Relaxed structures: I41/a BaMoO4(001) on Fm-3m NaCl(100)

1 cell of BaMoO4(001) on 2 of NaCl(100), with [010] along [001]; the film is strained by −0.7% and −0.7% in the plane and +0.1% along its normal. The learned potential PET-MAD placed the film on the substrate, for up to three pairs of terminations. DFT then relaxed up to 6 Å on each side of the interface, with the rest of the substrate held and the rest of the film rigid, and the same atoms of each slab alone.

The interface (6 Ba, 14 Cl, 6 Mo, 14 Na and 24 O atoms), relaxed in r2SCAN+rVV10:
64
Lattice="3.9255 3.9255 0 -3.9255 3.9255 0 0 0 50.4" pbc="T T F"
Cl -1.96 1.96 6.916
Cl -1.96 5.886 6.916
Na -3.922 3.925 7.022
Na 0.003 3.925 7.022
Na -1.952 1.968 9.73
Na -1.952 5.893 9.73
Cl -3.923 3.925 9.761
Cl 0.002 3.925 9.761
Na 0 0 12.528
Cl -1.963 1.963 12.528
Cl 1.963 1.963 12.528
Na 0 3.926 12.528
Cl 0 0 15.304
Na -1.963 1.963 15.304
Na 1.963 1.963 15.304
Cl 0 3.926 15.304
Na 0 0 18.08
Cl -1.963 1.963 18.08
Cl 1.963 1.963 18.08
Na 0 3.926 18.08
Cl -3.878 3.941 20.85
Cl -0.042 3.907 20.85
Na 1.984 2.011 20.88
Na 1.946 5.836 20.879
Na -0.162 3.858 23.589
Na -3.752 3.983 23.59
Cl 2.037 2.131 23.687
Cl 1.9 5.712 23.686
O -0.536 3.656 25.854
O -3.375 4.187 25.854
Ba 1.97 3.934 26.709
Mo -1.954 3.928 26.86
O -2.274 2.461 27.815
O -1.627 5.404 27.801
O -0.373 0.546 28.899
O 0.395 3.391 28.903
Mo 0.007 1.969 29.892
Ba 0.005 5.895 29.919
O 1.42 1.586 30.894
O -1.408 2.349 30.892
O 3.382 3.547 32.058
O 0.555 4.313 32.056
Ba -1.957 3.929 33.055
Mo 1.967 3.928 33.057
O 1.586 2.512 34.056
O 2.349 5.343 34.056
O -0.373 4.475 35.215
O 0.387 7.307 35.214
Ba 0.005 1.966 36.217
Mo 0.006 5.892 36.214
O 1.42 5.512 37.215
O -1.408 6.274 37.214
O -0.543 3.547 38.379
O -3.37 4.313 38.378
Mo -1.957 3.93 39.376
Ba 1.967 3.932 39.375
O -2.355 2.514 40.368
O -1.558 5.347 40.365
O -0.37 0.492 41.532
O 0.383 3.443 41.535
Mo 0.003 1.968 42.476
Ba 0.001 5.894 42.542
O 1.404 1.637 43.477
O -1.403 2.301 43.471

The strained slab of I41/a BaMoO4(001) alone (6 Ba, 6 Mo and 24 O atoms), relaxed in r2SCAN+rVV10:
36
Lattice="3.9255 3.9255 0 -3.9255 3.9255 0 0 0 30.72" pbc="T T F"
O -0.559 3.603 6.519
O -3.366 4.267 6.526
Mo -1.961 3.932 7.52
Ba 1.963 3.929 7.454
O -2.333 2.454 8.461
O -1.58 5.405 8.464
O -0.39 0.551 9.627
O 0.406 3.384 9.631
Mo 0.007 1.967 10.62
Ba 0.005 5.895 10.621
O 1.42 1.586 11.619
O -1.407 2.348 11.617
O 3.383 3.547 12.782
O 0.555 4.313 12.781
Ba -1.956 3.929 13.779
Mo 1.968 3.928 13.782
O 1.587 2.512 14.781
O 2.349 5.343 14.781
O -0.373 4.475 15.94
O 0.388 7.307 15.939
Ba 0.006 1.966 16.942
Mo 0.007 5.892 16.938
O 1.42 5.512 17.94
O -1.407 6.274 17.938
O -0.543 3.547 19.104
O -3.37 4.313 19.102
Mo -1.957 3.93 20.101
Ba 1.968 3.932 20.1
O -2.355 2.514 21.093
O -1.557 5.347 21.089
O -0.369 0.492 22.256
O 0.384 3.443 22.259
Mo 0.003 1.968 23.2
Ba 0.001 5.894 23.267
O 1.405 1.637 24.201
O -1.402 2.3 24.195
